Relaxed crystal structures

RhSeCl (C2/m), relaxed in r2SCAN+rVV10:
{"group": "C2/m", "cell": {"a": 12.582, "b": 3.494, "c": 6.387, "beta": 117.83}, "sites": [["Rh", "4i", 0.2482, 0, 0.2437], ["Se", "4i", 0.3628, 0, 0.0285], ["Cl", "4i", 0.1269, 0, 0.4595]]}

NbSe2Cl2 (C2/m), relaxed in r2SCAN+rVV10:
{"group": "C2/m", "cell": {"a": 6.353, "b": 11.406, "c": 6.949, "beta": 111.78}, "sites": [["Nb", "4g", 0, 0.1295, 0], ["Se", "4i", 0.3656, 0, 0.1424], ["Se", "4i", 0.1456, 0, 0.3375], ["Cl", "8j", 0.2812, 0.2889, 0.2221]]}

NbSe2Cl2 (P-1), relaxed in r2SCAN+rVV10:
{"group": "P-1", "cell": {"a": 6.346, "b": 6.541, "c": 7.294, "alpha": 87.84, "beta": 68.6, "gamma": 119.04}, "sites": [["Nb", "2i", 0.1293, 0.2573, 0.0001], ["Se", "2i", 0.2222, 0.9539, 0.1455], ["Se", "2i", 0.8114, 0.8951, 0.3329], ["Cl", "2i", 0.3534, 0.5129, 0.2164], ["Cl", "2i", 0.7762, 0.3533, 0.2175]]}

TaSe2Cl2 (C2/m), relaxed in r2SCAN+rVV10:
{"group": "C2/m", "cell": {"a": 6.309, "b": 11.372, "c": 6.953, "beta": 111.44}, "sites": [["Ta", "4g", 0, 0.1284, 0], ["Se", "4i", 0.3683, 0, 0.1418], ["Se", "4i", 0.1444, 0, 0.3379], ["Cl", "8j", 0.282, 0.2873, 0.2203]]}

MgRhSeCl3 (P21/m), relaxed in r2SCAN+rVV10:
{"group": "P2_1/m", "cell": {"a": 12.551, "b": 3.55, "c": 5.743, "beta": 89.6}, "sites": [["Rh", "2e", 0.1237, 0.25, 0.9967], ["Se", "2e", 0.9605, 0.25, 0.2189], ["Cl", "2e", 0.2084, 0.75, 0.2427], ["Cl", "2e", 0.2912, 0.25, 0.7598], ["Mg", "2e", 0.3741, 0.75, 0.0007], ["Cl", "2e", 0.4581, 0.25, 0.2393]]}

CuSe2Cl (P21/c), relaxed in r2SCAN+rVV10:
{"group": "P2_1/c", "cell": {"a": 7.677, "b": 4.798, "c": 14.4, "beta": 135.43}, "sites": [["Cu", "4e", 0.3183, 0.3339, 0.2478], ["Se", "4e", 0.004, 0.9996, 0.1494], ["Se", "4e", 0.2689, 0.6717, 0.346], ["Cl", "4e", 0.68, 0.0828, 0.3871]]}

InRhSe2Cl2 (P21/m), relaxed in r2SCAN+rVV10:
{"group": "P2_1/m", "cell": {"a": 12.94, "b": 3.681, "c": 5.962, "beta": 88.54}, "sites": [["Rh", "2e", 0.1189, 0.25, 0.992], ["Se", "2e", 0.9602, 0.25, 0.2113], ["Cl", "2e", 0.1972, 0.75, 0.2155], ["Cl", "2e", 0.2785, 0.25, 0.7596], ["In", "2e", 0.3845, 0.75, 0.0009], ["Se", "2e", 0.4503, 0.25, 0.2754]]}

ZrSe2Cl2 (C2/m), relaxed in r2SCAN+rVV10:
{"group": "C2/m", "cell": {"a": 6.471, "b": 12.219, "c": 6.784, "beta": 112.16}, "sites": [["Zr", "4g", 0, 0.1453, 0], ["Se", "4i", 0.3486, 0, 0.1253], ["Se", "4i", 0.1404, 0, 0.3401], ["Cl", "8j", 0.2774, 0.2844, 0.2368]]}

ThSe2Cl2 (C2/m), relaxed in r2SCAN+rVV10:
{"group": "C2/m", "cell": {"a": 6.932, "b": 13.336, "c": 6.804, "beta": 110.84}, "sites": [["Th", "4g", 0, 0.1477, 0], ["Se", "4i", 0.3442, 0, 0.1292], ["Se", "4i", 0.1476, 0, 0.3514], ["Cl", "8j", 0.2759, 0.2875, 0.2512]]}

Re3Se4Cl (P-1), relaxed in r2SCAN+rVV10:
{"group": "P-1", "cell": {"a": 6.611, "b": 6.654, "c": 8.841, "alpha": 76.85, "beta": 70.09, "gamma": 86.26}, "sites": [["Re", "2i", 0.2249, 0.038, 0.0695], ["Re", "2i", 0.1071, 0.7464, 0.9635], ["Re", "2i", 0.8412, 0.8723, 0.2169], ["Se", "2i", 0.4763, 0.9066, 0.8109], ["Se", "2i", 0.2851, 0.3992, 0.8931], ["Se", "2i", 0.0423, 0.8377, 0.6904], ["Se", "2i", 0.83, 0.3268, 0.7634], ["Cl", "2i", 0.6415, 0.7105, 0.4885]]}

ThSe2Cl2 (P-1), relaxed in r2SCAN+rVV10:
{"group": "P-1", "cell": {"a": 6.978, "b": 7.478, "c": 7.432, "alpha": 89.86, "beta": 65.1, "gamma": 117.55}, "sites": [["Th", "2i", 0.1502, 0.2965, -0.0006], ["Se", "2i", 0.2256, 0.9671, 0.1243], ["Se", "2i", 0.8319, 0.9152, 0.3412], ["Cl", "2i", 0.3357, 0.5143, 0.2463], ["Cl", "2i", 0.7647, 0.3651, 0.2471]]}
